Relaxed structures: amorphous SiO2/HfO2 with an oxide layer of 50% Al and 50% Ti

Each slab has the added oxide between SiO2 below and HfO2 above. Learned potentials melted, quenched and relaxed it. DFT then relaxed only its middle, for up to 12 steps.

A slab (Al4Hf24O110Si24Ti4), relaxed in r2SCAN:
166
Lattice="10.5 0 0 0 10.5 0 0 0 29" pbc="T T F"
O 3.56 4.599 5.333
O 1.228 3.155 5.536
O 6.222 5.467 5.587
O 5.62 2.829 5.659
O 1.014 5.761 5.686
O 0.452 0.403 5.93
O 6.392 0.08 6.044
Si 5.069 4.354 5.979
Si 2.032 4.522 5.985
O 8.871 6.285 6.001
O 6.923 8.059 6.108
O 0.21 8.219 6.191
Si 7.275 6.494 6.342
Si 0.953 1.858 6.497
Si 10.4 6.647 6.487
Si 6.131 1.59 6.611
Si 7.186 9.444 6.923
Si 10.399 9.663 6.863
O 8.786 9.761 7.034
O 2.431 1.623 7.106
O 7.603 1.926 7.17
O 10.278 2.245 7.551
O 4.848 4.446 7.586
O 2.263 4.556 7.597
O 5.017 1.381 7.765
O 8.531 4.134 7.926
O 7.056 6.276 7.934
Si 8.781 2.547 8.058
O 0.083 6.417 8.097
Si 3.51 1.493 8.299
O 0.661 9.747 8.309
O 6.623 9.384 8.458
Si 3.548 4.322 8.556
Si 7.683 5.137 8.864
O 3.064 0.186 9.108
O 3.448 2.837 9.203
O 8.586 2.131 9.586
Si 1.66 10.017 9.599
O 3.54 5.391 9.747
Si 10.221 6.335 9.658
O 6.576 4.509 9.857
O 8.727 5.792 9.876
Si 6.519 9.449 10.059
O 10.209 7.847 10.223
O 0.818 0.563 10.494
O 2.329 8.824 10.52
O 5.056 8.956 10.513
O 6.819 0.442 10.58
O 0.623 5.34 10.56
O 7.705 8.58 10.695
Si 7.861 1.607 10.934
Si 6.412 4.186 11.438
Si 3.672 5.442 11.364
Si 9.109 8.222 11.371
Si 3.727 8.581 11.368
O 0.65 2.904 11.639
O 6.901 2.679 11.654
O 3.821 6.997 11.743
Si 0.25 1.339 11.795
O 4.877 4.469 11.82
O 9.116 1.29 11.893
Si 0.921 4.458 11.894
O 2.458 4.79 12.199
O 8.849 7.001 12.335
O 9.849 9.317 12.29
O 7.222 5.051 12.519
O 3.722 9.397 12.772
O 0.898 0.709 13.144
O 0.07 4.923 13.226
Al 9.776 6.481 13.615
Ti 0.255 9.614 13.837
Si 7.073 5.29 14.103
O 0.376 7.626 14.316
O 6.163 6.527 14.519
O 8.599 5.589 14.636
Ti 3.56 9.425 14.636
O 6.524 3.871 14.804
O 9.44 10.154 14.934
O 1.122 3.033 15.06
O 1.784 9.505 15.102
O 8.946 2.332 15.165
O 3.769 2.367 15.203
Hf 10.039 4.128 15.228
O 3.61 7.699 15.293
Al 4.838 3.7 15.424
Al 4.955 6.655 15.734
O 4.027 5.175 15.76
O 4.51 10.225 15.849
Si 9.494 0.954 15.88
O 0.625 5.565 16.134
Hf 1.572 7.47 16.069
Ti 2.289 2.295 16.192
O 0.423 1.068 16.629
Hf 7.328 2.699 16.747
O 8.267 0.865 16.955
O 8.804 4.136 16.95
O 5.507 3.608 17.089
O 5.481 6.547 17.442
O 0.351 8.069 17.412
O 2.49 3.671 17.457
O 2.719 1.093 17.708
O 2.708 8.995 17.709
O 6.001 1.208 17.756
O 2.541 6.328 17.766
O 6.238 9.118 17.849
Hf 4.18 4.98 18.002
Hf 4.468 10.199 17.976
Hf 0.84 5.144 18.239
Hf 1.027 10.192 18.174
O 9.511 6.021 18.48
O 9.535 9.81 18.469
Ti 7.707 10.162 18.485
Al 8.211 4.878 18.57
O 7.466 3.29 18.744
Hf 6.061 7.506 19.282
Hf 2.429 2.362 19.413
O 4.245 3.516 19.45
O 0.885 3.608 19.401
Hf 2.689 7.676 19.423
Hf 9.811 7.884 19.379
Hf 5.859 2.268 19.48
O 4.418 8.75 19.535
O 7.852 8.48 19.572
O 7.278 5.851 19.672
O 4.277 6.166 19.75
O 7.456 0.769 19.849
O 1.097 0.886 19.758
O 4.296 0.899 19.769
O 1.015 6.328 19.845
O 1.05 8.848 19.793
O 2.55 2.067 21.49
O 6.053 2.07 21.488
O 9.544 2.073 21.492
O 2.566 7.316 21.483
O 6.06 7.319 21.483
O 9.552 7.321 21.49
O 2.558 4.789 21.683
O 6.059 4.791 21.686
O 9.558 4.795 21.693
O 2.555 10.041 21.679
O 6.059 10.044 21.678
O 9.557 10.043 21.682
Hf 0.806 0.657 21.973
Hf 4.307 0.658 21.968
Hf 7.807 0.662 21.971
Hf 0.811 5.904 21.973
Hf 4.31 5.907 21.97
Hf 7.807 5.91 21.976
Hf 2.556 3.32 23.076
Hf 6.055 3.321 23.076
Hf 9.554 3.322 23.08
Hf 2.561 8.569 23.068
Hf 6.059 8.572 23.068
Hf 9.558 8.573 23.073
O 0.8 2.025 23.446
O 4.305 2.027 23.443
O 7.8 2.029 23.448
O 0.815 7.275 23.44
O 4.314 7.278 23.441
O 7.804 7.28 23.448
O 0.81 4.467 23.505
O 4.304 4.47 23.501
O 7.805 4.472 23.505
O 0.808 9.716 23.499
O 4.308 9.72 23.493
O 7.81 9.722 23.496

A slab (Al4Hf24O110Si24Ti4), relaxed in r2SCAN:
166
Lattice="10.5 0 0 0 10.5 0 0 0 29" pbc="T T F"
O 8.038 7.598 5.405
O 9.515 9.741 5.428
O 1.297 8.131 5.49
O 1.614 5.299 5.608
O 1.598 0.231 5.655
O 8.597 4.931 5.79
O 2.584 2.646 5.904
O 6.602 9.758 5.884
Si 8.099 9.102 6.035
Si 0.568 9.525 5.988
Si 1.216 6.733 6.331
O 4.185 0.449 6.366
O 0.085 3.268 6.402
Si 1.607 3.85 6.412
Si 8.619 6.443 6.369
Si 2.69 1.112 6.487
O 10.165 6.702 6.771
Si 9.147 3.828 6.866
O 7.977 2.748 7.032
Si 5.559 10.349 7.024
O 8.351 9.051 7.647
O 0.426 9.484 7.614
O 7.773 6.522 7.742
O 2.138 6.81 7.666
O 6.371 1.012 7.771
O 2.039 4.202 7.931
O 2.243 1.185 8.057
O 9.152 0.88 8.232
Si 7.746 1.691 8.227
O 5.19 9.317 8.255
O 9.245 4.48 8.374
Si 9.56 9.828 8.402
Si 2.451 5.575 8.679
Si 8.066 5.465 8.922
O 4.051 5.562 8.924
O 6.657 4.666 9.001
Si 2.526 1.177 9.636
O 3.983 0.558 9.832
O 7.553 1.997 9.847
Si 4.98 9.808 9.801
Si 5.268 4.959 9.859
O 9.72 9.37 9.909
O 1.642 5.64 10.071
O 1.389 0.247 10.264
O 8.566 6.164 10.254
O 2.459 2.55 10.457
O 4.34 8.493 10.49
O 1.343 8.115 10.617
O 4.72 3.698 10.71
O 6.236 10.385 10.661
Si 0.577 9.509 10.777
O 5.761 6.06 10.959
Si 7.18 1.121 11.187
Si 1.407 6.657 11.286
Si 3.444 3.146 11.622
Si 8.887 6.685 11.714
O 8.394 0.33 11.91
O 8.553 8.225 11.898
O 10.462 6.317 12.003
Si 3.898 8.207 12.011
O 2.879 6.815 12.152
O 0.123 9.754 12.317
O 6.726 2.125 12.402
O 2.643 4.291 12.415
Si 5.958 6.281 12.549
O 2.987 9.409 12.498
O 3.899 2.084 12.74
O 7.689 6.045 12.73
Si 9.01 9.568 12.68
O 5.276 7.773 12.801
O 5.073 5.312 13.455
Al 3.313 5.46 13.482
O 1.081 8.069 13.867
Ti 1.789 9.718 13.933
Si 7.117 2.449 13.977
O 8.761 9.304 14.242
O 7.618 3.925 14.28
O 0.758 0.676 14.362
Al 4.155 1.629 14.374
O 8.302 1.468 14.454
Al 8.293 5.463 14.511
O 3.42 0.03 14.651
O 5.802 2.119 14.931
O 2.494 5.917 14.911
O 9.925 5.852 14.941
O 7.307 6.72 15.206
Ti 9.838 1.216 15.353
Hf 0.957 6.966 15.439
Ti 7.958 8.31 15.68
O 3.573 2.046 16.043
O 10.491 2.705 15.993
O 1.68 9.3 16.038
O 6.562 9.314 16.096
Al 2.802 0.333 16.284
O 9.606 8.142 16.667
O 9.656 0.481 17.104
Hf 5.282 2.404 17.203
O 4.369 4.253 17.544
O 4.047 10.418 17.454
O 6.803 3.937 17.65
O 1.388 7.121 17.606
O 1.658 0.748 17.676
O 4.434 7.48 17.674
Hf 0.362 9.385 17.689
O 6.539 0.784 17.826
O 7.006 7.443 17.788
Hf 0.376 2.483 17.943
O 1.667 4.113 17.856
Hf 5.637 9.223 17.881
O 9.711 4.262 18.071
Hf 5.62 5.785 18.08
Ti 0.517 5.627 18.399
O 4.183 2.154 18.963
O 9.337 9.389 19.139
Hf 8.02 0.61 19.18
O 9.354 2.121 19.22
Hf 8.071 3.895 19.22
Hf 3.131 3.959 19.208
Hf 3.059 7.541 19.201
Hf 3.038 0.45 19.256
Hf 8.256 7.689 19.307
O 9.681 6.368 19.353
O 1.614 9.214 19.435
O 4.226 5.779 19.549
O 4.158 9.216 19.605
O 1.707 2.286 19.721
O 6.973 5.701 19.681
O 6.84 9.32 19.661
O 6.936 2.306 19.82
O 1.727 5.752 19.776
O 2.806 0.528 21.366
O 8.056 0.527 21.37
O 2.803 4.027 21.368
O 8.055 4.027 21.372
O 2.806 7.527 21.365
O 8.057 7.526 21.371
O 0.277 0.527 21.559
O 5.528 0.527 21.563
O 0.276 4.028 21.563
O 5.526 4.025 21.562
O 0.277 7.528 21.562
O 5.53 7.526 21.562
Hf 1.392 2.279 21.85
Hf 1.391 5.779 21.849
Hf 1.393 9.277 21.847
Hf 6.643 2.277 21.855
Hf 6.642 5.775 21.853
Hf 6.644 9.277 21.852
Hf 4.056 7.526 22.95
Hf 4.056 0.525 22.952
Hf 9.309 0.526 22.954
Hf 4.055 4.025 22.953
Hf 9.306 4.026 22.956
Hf 9.307 7.527 22.955
O 2.76 2.279 23.325
O 8.012 2.279 23.33
O 2.759 5.782 23.323
O 8.01 5.778 23.329
O 2.761 9.28 23.322
O 8.011 9.28 23.328
O 5.202 2.276 23.38
O 10.454 2.275 23.376
O 5.201 5.775 23.375
O 10.453 5.777 23.377
O 5.203 9.275 23.375
O 10.454 9.277 23.375

A slab (Al4Hf24O110Si24Ti4), relaxed in r2SCAN:
166
Lattice="10.5 0 0 0 10.5 0 0 0 29" pbc="T T F"
O 6.117 7.909 5.443
O 3.55 8.438 5.382
O 8.722 7.001 5.614
O 0.806 8.001 5.576
O 2.307 5.9 5.823
O 5.354 0.035 6.041
Si 2.321 7.546 6.004
O 6.654 5.325 6.084
Si 4.986 8.916 6.069
Si 7.18 6.887 6.174
O 6.625 2.439 6.446
Si 10.06 7.42 6.48
O 7.717 10.283 6.91
Si 6.469 0.862 6.966
O 0.992 3.598 7.017
Si 6.401 3.985 7.027
Si 1.484 5.181 7.072
O 0.138 6.085 7.241
O 9.618 8.591 7.532
O 4.889 4.062 7.596
O 2.421 7.739 7.619
O 7.299 7.582 7.66
O 4.834 8.659 7.675
Si 8.091 9.01 7.897
O 7.447 4.266 8.226
O 2.571 5.163 8.297
Si 1.266 2.675 8.352
O 0.709 1.144 8.464
O 2.889 2.609 8.543
Si 3.432 8.661 8.469
O 2.777 10.134 8.462
O 6.251 1.048 8.591
Si 3.678 4.028 8.663
Si 1.547 0.101 9.398
O 7.783 9.412 9.392
O 0.678 3.456 9.697
Si 6.957 0.248 9.819
Si 7.379 4.285 9.815
O 0.869 9.253 10.013
O 3.849 8.479 10.062
O 4.063 4.366 10.19
O 8.849 4.281 10.344
O 8.185 1.141 10.378
O 6.388 3.119 10.436
O 6.468 5.485 10.505
O 1.895 1.013 10.688
O 5.831 10.209 10.799
Si 10.192 3.68 10.955
Si 5.429 4.32 11.027
Si 4.607 9.27 11.306
O 10.077 7.468 11.497
Si 0.391 8.89 11.539
Si 9.018 0.976 11.75
O 9.934 2.322 11.815
O 9.917 10.143 11.918
O 0.034 4.868 12.036
Si 2.656 1.101 12.091
O 3.736 10.424 12.086
O 3.132 2.648 12.261
O 5.088 8.24 12.428
O 5.22 4.165 12.603
Si 10.005 6.293 12.596
O 1.531 8.641 12.651
O 7.849 0.812 12.853
O 1.676 0.852 13.347
O 8.508 6.42 13.315
Si 3.945 3.52 13.365
O 0.457 6.524 13.932
O 3.268 4.779 14.101
Al 5.053 8.299 14.153
Al 1.612 7.986 14.301
O 8.305 9.039 14.35
Ti 7.26 0.264 14.452
O 4.316 2.374 14.482
Si 7.953 7.424 14.482
Si 0.939 0.562 14.71
O 3.447 7.646 14.683
O 5.695 9.936 14.674
O 10.121 1.487 14.844
O 6.394 7.275 14.873
O 7.314 2.11 15.04
O 0.486 9.478 14.962
O 9.184 4.187 15.652
Ti 10.315 5.586 15.671
Hf 3.149 5.767 15.81
O 9.002 7.266 15.786
O 2.007 0.871 15.931
Ti 8.831 2.326 15.879
O 1.283 4.502 15.945
Al 9.358 9.16 15.923
O 1.458 7.118 16.013
Ti 3.67 2.133 16.133
O 8.285 0.208 16.25
O 3.615 3.829 16.613
O 4.725 6.23 17.229
O 4.997 1.531 17.283
O 10.425 2.129 17.526
O 10.383 9.172 17.485
O 10.336 5.765 17.612
O 7.692 2.409 17.736
O 7.757 8.891 17.75
O 5.303 9.128 17.65
Hf 6.594 0.217 17.836
Hf 1.317 3.862 17.944
O 7.437 5.482 17.899
O 2.354 5.696 17.924
Hf 6.392 7.318 17.91
O 2.464 9.166 17.851
Hf 1.329 0.377 18.001
O 2.47 2.1 17.964
Hf 1.271 7.476 18.042
Al 6.847 3.879 18.349
O 5.228 3.847 19.016
Hf 4.061 2.088 19.249
Hf 9.235 2.135 19.212
Hf 3.957 5.632 19.163
Hf 9.104 5.675 19.233
Hf 4 9.142 19.233
Hf 9.152 9.104 19.226
O 10.386 0.368 19.431
O 10.377 3.906 19.379
O 5.227 0.401 19.486
O 7.862 0.383 19.522
O 5.188 7.309 19.503
O 10.349 7.438 19.485
O 2.661 0.371 19.685
O 2.709 3.9 19.672
O 7.84 7.34 19.679
O 2.658 7.404 19.677
O 7.91 3.859 19.769
O 3.802 9.125 21.346
O 3.799 2.136 21.352
O 9.048 2.133 21.351
O 3.799 5.624 21.351
O 9.048 5.63 21.35
O 9.054 9.127 21.35
O 1.269 2.128 21.541
O 6.519 2.13 21.545
O 1.27 5.627 21.542
O 6.52 5.628 21.547
O 1.274 9.128 21.549
O 6.525 9.126 21.539
Hf 2.385 0.38 21.831
Hf 7.637 0.38 21.827
Hf 2.389 3.879 21.833
Hf 7.638 3.879 21.833
Hf 2.389 7.377 21.829
Hf 7.64 7.377 21.832
Hf 5.051 2.128 22.937
Hf 10.3 2.128 22.935
Hf 5.051 5.626 22.938
Hf 10.302 5.627 22.936
Hf 5.054 9.126 22.93
Hf 10.301 9.127 22.938
O 3.754 0.38 23.302
O 9.002 0.382 23.303
O 3.755 3.885 23.311
O 9.006 3.885 23.308
O 3.758 7.378 23.301
O 9.008 7.38 23.308
O 0.945 0.38 23.36
O 6.196 0.375 23.352
O 0.949 3.876 23.359
O 6.199 3.875 23.362
O 0.951 7.375 23.358
O 6.2 7.38 23.359

A slab (Al4Hf24O110Si24Ti4), relaxed in r2SCAN:
166
Lattice="10.5 0 0 0 10.5 0 0 0 29" pbc="T T F"
O 10.174 3.996 5.324
O 0.719 6.55 5.391
O 10.313 9.225 5.484
O 7.575 3.194 5.625
O 9.475 1.37 5.715
O 2.319 4.42 5.702
O 6.128 1.006 5.801
Si 9.132 2.937 6.032
O 4.923 3.544 5.976
Si 0.816 5 5.956
Si 0.765 8.012 6.095
O 4.152 6.164 6.244
O 2.261 8.677 6.155
Si 6.217 2.586 6.303
Si 10.264 0.127 6.368
O 5.412 8.695 6.378
Si 3.755 4.588 6.475
O 3.888 0.28 6.555
O 1.303 0.606 6.584
Si 5.433 10.312 6.696
Si 2.505 10.096 6.957
Si 4.936 7.294 7.121
O 9.269 3.171 7.636
O 0.504 5.069 7.554
O 6.242 6.45 7.568
O 0.287 7.834 7.639
O 9.679 10.195 7.831
O 6.409 2.52 7.928
O 3.454 4.271 8.039
O 8.171 8.088 7.989
O 6.099 10.469 8.179
Si 9.75 4.507 8.421
O 4.032 7.667 8.425
Si 9.619 8.668 8.389
O 8.523 5.543 8.547
O 2.544 9.824 8.549
Si 7.463 6.754 8.561
Si 6.594 1.3 8.989
Si 3.34 8.798 9.469
O 8.102 1.041 9.575
Si 3.597 3.967 9.61
O 3.477 2.328 9.812
O 10.284 4.125 9.887
O 10.013 8.49 9.921
O 6.8 6.677 10.058
O 4.934 4.698 10.187
O 2.354 4.7 10.316
O 5.75 1.441 10.36
O 2.252 8.002 10.35
O 4.075 9.971 10.389
Si 4.193 1.105 10.657
Si 0.717 7.889 10.849
Si 0.865 4.797 10.892
Si 5.879 5.729 11.045
Si 8.671 1.038 11.101
O 0.44 6.338 11.126
O 10.305 0.898 11.459
O 8.138 2.413 11.737
O 6.754 4.772 12.032
O 8.404 10.126 11.959
O 5.086 6.727 12.051
O 0.484 8.805 12.15
O 3.771 1.401 12.189
O 0.853 4.017 12.285
Si 10 10.064 12.44
Ti 7.66 3.571 13.025
O 9.069 4.665 13.536
Si 3.117 1.447 13.653
Ti 0.184 3.128 13.694
O 1.561 1.869 13.825
Ti 5.404 7.167 13.836
O 10.209 10.181 14.023
O 9.174 2.182 14.184
O 4.943 8.804 14.241
O 2.991 10.408 14.216
O 6.529 2.844 14.299
O 7.158 7.2 14.359
O 3.983 2.411 14.63
O 4.442 6.09 15.054
Ti 1.196 10.33 15.144
Al 9.439 5.179 15.177
Si 5.394 2.605 15.429
O 0.214 3.901 15.385
O 9.683 6.805 15.703
Hf 4.339 9.866 15.87
Hf 7.976 7.918 16.003
O 1.119 8.79 15.964
O 5.527 1.135 16.215
Hf 9.223 2.403 16.174
O 8.259 4.292 16.182
O 0.19 1.01 16.258
Si 3.681 6.473 16.436
O 2.609 0.35 16.543
O 2.09 6.226 16.538
O 5.535 3.741 16.557
O 6.531 9.3 16.577
O 4.06 8.05 16.689
Al 6.814 4.788 17.124
O 6.932 6.618 17.094
Hf 0.621 7.406 17.327
O 8.019 1.466 17.46
O 9.272 8.631 17.636
Al 6.422 0.535 17.732
Hf 1.496 1.395 17.803
O 4.387 5.971 17.864
O 10.265 2.827 18.061
O 4.565 9.928 18.087
O 3.038 2.535 18.151
O 9.979 5.834 18.187
Hf 5.722 8.113 18.288
Al 0.216 4.369 18.805
O 7.415 4.415 18.76
O 2.007 7.714 18.89
O 6.26 1.933 19.042
O 6.869 9.814 18.97
O 1.473 0.028 19.152
O 1.773 4.73 19.327
Hf 8.265 2.458 19.399
Hf 4.386 2.514 19.506
Hf 3.188 5.987 19.54
Hf 8.675 9.308 19.506
Hf 8.462 6.026 19.621
O 7.152 7.472 19.569
Hf 3.113 9.507 19.556
O 9.235 0.743 19.957
O 4.402 7.822 19.958
O 9.524 4.135 20.119
O 4.465 4.395 20.122
O 9.683 7.655 20.141
O 4.131 0.677 20.206
O 3.125 2.483 21.715
O 8.376 2.485 21.72
O 3.117 5.968 21.718
O 8.367 5.969 21.72
O 3.124 9.472 21.717
O 8.376 9.472 21.718
O 0.399 2.474 21.91
O 5.65 2.478 21.913
O 0.393 5.971 21.914
O 5.643 5.977 21.919
O 0.4 9.469 21.907
O 5.646 9.473 21.914
Hf 4.535 0.727 22.202
Hf 9.786 0.721 22.2
Hf 4.529 4.225 22.205
Hf 9.776 4.221 22.206
Hf 4.529 7.724 22.205
Hf 9.781 7.72 22.203
Hf 1.867 2.474 23.298
Hf 7.118 2.477 23.302
Hf 1.862 5.969 23.302
Hf 7.113 5.974 23.306
Hf 1.866 9.469 23.298
Hf 7.116 9.474 23.3
O 0.719 0.719 23.725
O 3.157 0.726 23.666
O 5.969 0.725 23.728
O 8.409 0.726 23.667
O 0.712 4.221 23.732
O 3.153 4.223 23.676
O 5.962 4.225 23.734
O 8.403 4.225 23.681
O 0.715 7.722 23.73
O 3.154 7.722 23.673
O 5.965 7.729 23.735
O 8.406 7.722 23.671

A slab (Al4Hf24O110Si24Ti4), relaxed in r2SCAN:
166
Lattice="10.5 0 0 0 10.5 0 0 0 29" pbc="T T F"
O 3.506 0.895 5.456
O 6.03 0.002 5.583
O 0.724 1.404 5.606
O 8.492 1.073 5.684
O 3.828 8.836 5.895
Si 4.524 10.298 6.119
Si 2.151 1.126 6.339
Si 7.138 0.727 6.529
Si 9.848 1.529 6.463
O 7.426 4.479 6.512
O 1.508 7.546 6.456
O 4.62 3.964 6.568
O 1.972 4.996 6.665
O 9.909 5.659 6.746
O 9.697 3.078 6.87
Si 2.565 8.672 6.939
O 6.497 2.115 7.099
Si 0.924 6.165 7.13
O 1.912 10.171 7.061
O 2.488 2.455 7.235
Si 6.124 3.7 7.171
Si 3.104 3.962 7.235
Si 8.919 4.444 7.218
O 7.571 10.186 7.712
O 4.598 0.019 7.757
O 9.974 0.565 7.777
O 3.237 8.404 8.414
Si 8.942 10.105 8.595
O 6.092 4.233 8.714
O 3.309 4.565 8.7
O 0.801 6.593 8.7
O 8.658 4.427 8.837
O 9.435 8.549 8.829
Si 4.135 9.627 9.042
Si 10.389 7.538 9.644
O 3.123 0.12 9.812
Si 7.332 4.229 9.754
O 9.294 0.157 10.11
O 5.062 8.867 10.152
Si 3.332 4.981 10.305
O 7.357 2.762 10.461
O 9.533 6.531 10.533
O 4.112 6.419 10.589
O 0.592 8.656 10.595
O 7.165 5.501 10.749
O 1.892 5.292 11.004
O 3.917 3.652 11.087
Si 10.375 10.008 11.17
Si 4.379 7.869 11.308
Si 2.757 10.443 11.369
Si 8.233 6.506 11.469
O 1.197 0.343 11.633
O 7.717 8.055 11.649
O 7.104 0.318 11.75
O 3.067 8.856 11.804
Si 7.12 1.958 11.853
O 3.687 1.017 12.12
Si 4.142 2.595 12.318
Si 7.84 9.501 12.425
O 5.749 2.491 12.51
O 9.445 9.822 12.486
Si 1.623 5.6 12.595
O 5.218 7.707 12.666
O 8.349 2.432 12.797
O 8.686 5.733 12.806
O 0.925 7.083 12.845
O 0.93 4.334 13.273
O 2.997 5.919 13.43
O 3.365 2.956 13.663
O 7.292 9.337 13.932
Ti 1.882 8.18 13.991
Si 8.93 2.611 14.269
Al 1.698 3.083 14.317
O 0.023 2.277 14.379
Si 8.431 5.659 14.39
Ti 5.672 7.547 14.479
O 3.364 9.28 14.509
O 6.999 6.321 14.637
O 0.723 9.39 14.571
O 8.535 4.063 14.921
O 5.694 1.001 15.134
O 8.5 1.317 15.195
Al 3.083 5.662 15.176
O 9.496 6.499 15.207
O 2.024 1.367 15.303
Hf 3.778 0.448 15.419
O 4.575 6.529 15.358
Ti 7.062 10.407 15.514
Hf 0.049 0.486 15.565
O 1.863 6.999 15.589
O 2.16 4.201 15.68
O 5.762 8.927 15.825
Al 0.298 6.525 16.23
O 9.025 9.659 16.293
O 0.209 2.539 17.411
O 3.879 2.453 17.448
O 0.218 5.175 17.381
O 3.687 10.281 17.356
O 0.763 10.43 17.398
O 3.839 5.001 17.474
O 0.188 7.802 17.52
O 6.876 10.441 17.456
O 7.26 2.602 17.552
Hf 2.119 3.626 17.688
O 3.768 7.804 17.71
O 7.395 7.855 17.699
Hf 8.956 3.704 17.916
Hf 5.557 8.771 17.887
Ti 8.943 8.764 17.888
Hf 5.562 3.733 17.977
O 7.299 5.077 18.042
Hf 2.055 8.827 17.957
Hf 3.808 1.047 19.041
Hf 0.314 1.097 19.019
Hf 7.246 1.091 19.038
Hf 3.798 6.237 19.087
O 2.051 2.118 19.185
Hf 0.219 6.253 19.17
Al 7.323 6.513 19.158
O 5.528 2.145 19.342
O 9.028 2.096 19.256
O 5.647 7.215 19.271
O 1.959 7.36 19.343
O 9.054 10.044 19.296
O 2.024 4.799 19.403
O 8.988 7.245 19.365
O 2.098 10.069 19.522
O 5.429 10.069 19.499
O 5.222 4.711 19.605
O 9.386 4.653 19.569
O 0.287 0.701 21.171
O 3.782 0.699 21.175
O 7.285 0.7 21.177
O 7.278 5.95 21.164
O 0.288 5.95 21.168
O 3.773 5.951 21.168
O 0.287 3.424 21.37
O 3.785 3.423 21.368
O 7.289 3.425 21.365
O 0.281 8.675 21.363
O 3.78 8.675 21.369
O 7.282 8.674 21.36
Hf 5.535 4.54 21.649
Hf 2.035 4.541 21.656
Hf 9.038 4.539 21.652
Hf 2.031 9.792 21.656
Hf 5.532 9.792 21.659
Hf 9.033 9.792 21.655
Hf 7.28 7.204 22.748
Hf 0.287 1.953 22.759
Hf 3.786 1.954 22.759
Hf 7.288 1.957 22.759
Hf 0.281 7.206 22.753
Hf 3.778 7.202 22.753
O 2.034 0.661 23.131
O 5.535 0.662 23.132
O 9.04 0.661 23.129
O 2.032 5.912 23.13
O 5.528 5.911 23.118
O 9.031 5.914 23.119
O 2.038 3.104 23.186
O 5.539 3.104 23.179
O 9.036 3.104 23.186
O 2.027 8.354 23.183
O 5.533 8.351 23.181
O 9.028 8.354 23.18
